Relaxed crystal structures

Mo8Si15As (P4mm), relaxed in r2SCAN:
{"group": "P4mm", "cell": {"a": 6.429, "c": 7.834}, "sites": [["Mo", "1a", 0, 0, 0.9992], ["Mo", "2c", 0.5, 0, -0.0001], ["Mo", "1b", 0.5, 0.5, -0.002], ["Mo", "4d", 0.2503, 0.2503, 0.4997], ["As", "1a", 0, 0, 0.3353], ["Si", "2c", 0.5, 0, 0.3347], ["Si", "1b", 0.5, 0.5, 0.3367], ["Si", "1a", 0, 0, 0.6721], ["Si", "2c", 0.5, 0, 0.6644], ["Si", "1b", 0.5, 0.5, 0.6656], ["Si", "4d", 0.2496, 0.2496, 0.8344], ["Si", "4d", 0.2555, 0.2555, 0.1613]]}

Mo8GeSi15 (P4mm), relaxed in r2SCAN:
{"group": "P4mm", "cell": {"a": 6.42, "c": 7.839}, "sites": [["Mo", "1a", 0, 0, 0.997], ["Mo", "2c", 0.5, 0, 0.0001], ["Mo", "1b", 0.5, 0.5, -0.0007], ["Mo", "4d", 0.2516, 0.2516, 0.501], ["Ge", "1a", 0, 0, 0.3336], ["Si", "2c", 0.5, 0, 0.3359], ["Si", "1b", 0.5, 0.5, 0.3364], ["Si", "1a", 0, 0, 0.6666], ["Si", "2c", 0.5, 0, 0.6645], ["Si", "1b", 0.5, 0.5, 0.6651], ["Si", "4d", 0.2498, 0.2498, 0.8348], ["Si", "4d", 0.2528, 0.2528, 0.1627]]}

Mo8Si15P (P4mm), relaxed in r2SCAN:
{"group": "P4mm", "cell": {"a": 6.407, "c": 7.802}, "sites": [["Mo", "1a", 0, 0, 0.004], ["Mo", "2c", 0.5, 0, 0], ["Mo", "1b", 0.5, 0.5, -0.001], ["Mo", "4d", 0.2473, 0.2473, 0.4984], ["P", "1a", 0, 0, 0.3392], ["Si", "2c", 0.5, 0, 0.3342], ["Si", "1b", 0.5, 0.5, 0.3364], ["Si", "1a", 0, 0, 0.6717], ["Si", "2c", 0.5, 0, 0.6645], ["Si", "1b", 0.5, 0.5, 0.6651], ["Si", "4d", 0.2497, 0.2497, 0.8353], ["Si", "4d", 0.2527, 0.2527, 0.1636]]}

Mo8Si15Sb (P4mm), relaxed in r2SCAN:
{"group": "P4mm", "cell": {"a": 6.47, "c": 7.891}, "sites": [["Mo", "1a", 0, 0, 0.991], ["Mo", "2c", 0.5, 0, -0.0015], ["Mo", "1b", 0.5, 0.5, 0.9958], ["Mo", "4d", 0.255, 0.255, 0.5013], ["Sb", "1a", 0, 0, 0.3298], ["Si", "2c", 0.5, 0, 0.3349], ["Si", "1b", 0.5, 0.5, 0.3364], ["Si", "1a", 0, 0, 0.6711], ["Si", "2c", 0.5, 0, 0.6639], ["Si", "1b", 0.5, 0.5, 0.666], ["Si", "4d", 0.2497, 0.2497, 0.8321], ["Si", "4d", 0.2597, 0.2597, 0.1568]]}

Mo8Si15S (P4mm), relaxed in r2SCAN:
{"group": "P4mm", "cell": {"a": 6.414, "c": 7.824}, "sites": [["Mo", "1a", 0, 0, 0.004], ["Mo", "2c", 0.5, 0, -0.0009], ["Mo", "1b", 0.5, 0.5, 0.997], ["Mo", "4d", 0.2478, 0.2478, 0.4978], ["S", "1a", 0, 0, 0.3385], ["Si", "2c", 0.5, 0, 0.3327], ["Si", "1b", 0.5, 0.5, 0.3362], ["Si", "1a", 0, 0, 0.6763], ["Si", "2c", 0.5, 0, 0.6645], ["Si", "1b", 0.5, 0.5, 0.6637], ["Si", "4d", 0.2492, 0.2492, 0.8339], ["Si", "4d", 0.2564, 0.2564, 0.1612]]}

Mo8AlSi15 (P4mm), relaxed in r2SCAN:
{"group": "P4mm", "cell": {"a": 6.4, "c": 7.877}, "sites": [["Mo", "1a", 0, 0, 0.995], ["Mo", "2c", 0.5, 0, -0.0002], ["Mo", "1b", 0.5, 0.5, 0.0013], ["Mo", "4d", 0.2532, 0.2532, 0.503], ["Al", "1a", 0, 0, 0.3318], ["Si", "2c", 0.5, 0, 0.336], ["Si", "1b", 0.5, 0.5, 0.3347], ["Si", "1a", 0, 0, 0.6618], ["Si", "2c", 0.5, 0, 0.6661], ["Si", "1b", 0.5, 0.5, 0.6657], ["Si", "4d", 0.2498, 0.2498, 0.8345], ["Si", "4d", 0.2497, 0.2497, 0.1648]]}

Mo8Si15As (P4mm), relaxed in LDA:
{"group": "P4mm", "cell": {"a": 6.371, "c": 7.794}, "sites": [["Mo", "1a", 0, 0, 0.9992], ["Mo", "2c", 0.5, 0, -0.0002], ["Mo", "1b", 0.5, 0.5, 0.9979], ["Mo", "4d", 0.2502, 0.2502, 0.4996], ["As", "1a", 0, 0, 0.335], ["Si", "2c", 0.5, 0, 0.3344], ["Si", "1b", 0.5, 0.5, 0.3364], ["Si", "1a", 0, 0, 0.6716], ["Si", "2c", 0.5, 0, 0.6645], ["Si", "1b", 0.5, 0.5, 0.6655], ["Si", "4d", 0.2497, 0.2497, 0.8343], ["Si", "4d", 0.2551, 0.2551, 0.1613]]}
